Relaxed crystal structures

Hf2CuGe4 (Cmcm), relaxed in r2SCAN:
{"group": "Cmcm", "cell": {"a": 3.775, "b": 33.228, "c": 3.754}, "sites": [["Hf", "4c", 0, 0.0479, 0.25], ["Hf", "4c", 0, 0.3222, 0.25], ["Cu", "4c", 0, 0.7499, 0.25], ["Ge", "4c", 0, 0.2024, 0.25], ["Ge", "4c", 0, 0.473, 0.25], ["Ge", "4c", 0, 0.6132, 0.25], ["Ge", "4c", 0, 0.8865, 0.25]]}

HfIrGe (Pnma), relaxed in r2SCAN:
{"group": "Pnma", "cell": {"a": 6.512, "b": 4.022, "c": 7.528}, "sites": [["Hf", "4c", 0.0219, 0.25, 0.1862], ["Ir", "4c", 0.1539, 0.25, 0.5649], ["Ge", "4c", 0.2687, 0.25, 0.8814]]}

HfCrGe2 (Pbam), relaxed in r2SCAN:
{"group": "Pbam", "cell": {"a": 9.393, "b": 10.207, "c": 8.083}, "sites": [["Hf", "4g", 0.1672, 0.1814, 0], ["Hf", "8i", 0.17, 0.4526, 0.2458], ["Cr", "4e", 0, 0, 0.2465], ["Cr", "8i", 0.08, 0.7529, 0.2498], ["Ge", "4g", 0.0391, 0.6173, 0], ["Ge", "4g", 0.1362, 0.9008, 0], ["Ge", "4h", 0.0338, 0.6186, 0.5], ["Ge", "4h", 0.1315, 0.9042, 0.5], ["Ge", "8i", 0.1727, 0.182, 0.3439]]}

Hf2CoGe2 (C2/m), relaxed in r2SCAN:
{"group": "C2/m", "cell": {"a": 9.725, "b": 3.907, "c": 9.635, "beta": 117.09}, "sites": [["Hf", "4i", 0.0047, 0, 0.1733], ["Hf", "4i", 0.1866, 0, 0.6125], ["Co", "4i", 0.2832, 0, 0.1652], ["Ge", "4i", 0.3449, 0, 0.9438], ["Ge", "4i", 0.4702, 0, 0.6195]]}

HfAl2Ge (I-4m2), relaxed in r2SCAN:
{"group": "I-4m2", "cell": {"a": 3.921, "c": 8.702}, "sites": [["Hf", "2a", 0, 0, 0], ["Al", "2b", 0, 0, 0.5], ["Ge", "2c", 0, 0.5, 0.25], ["Al", "2d", 0, 0.5, 0.75]]}

Hf2Al5Ge (P4/mmm), relaxed in r2SCAN:
{"group": "P4/mmm", "cell": {"a": 3.889, "c": 8.964}, "sites": [["Hf", "1a", 0, 0, 0], ["Ge", "1c", 0.5, 0.5, 0], ["Hf", "1d", 0.5, 0.5, 0.5], ["Al", "1b", 0, 0, 0.5], ["Al", "4i", 0, 0.5, 0.2574]]}
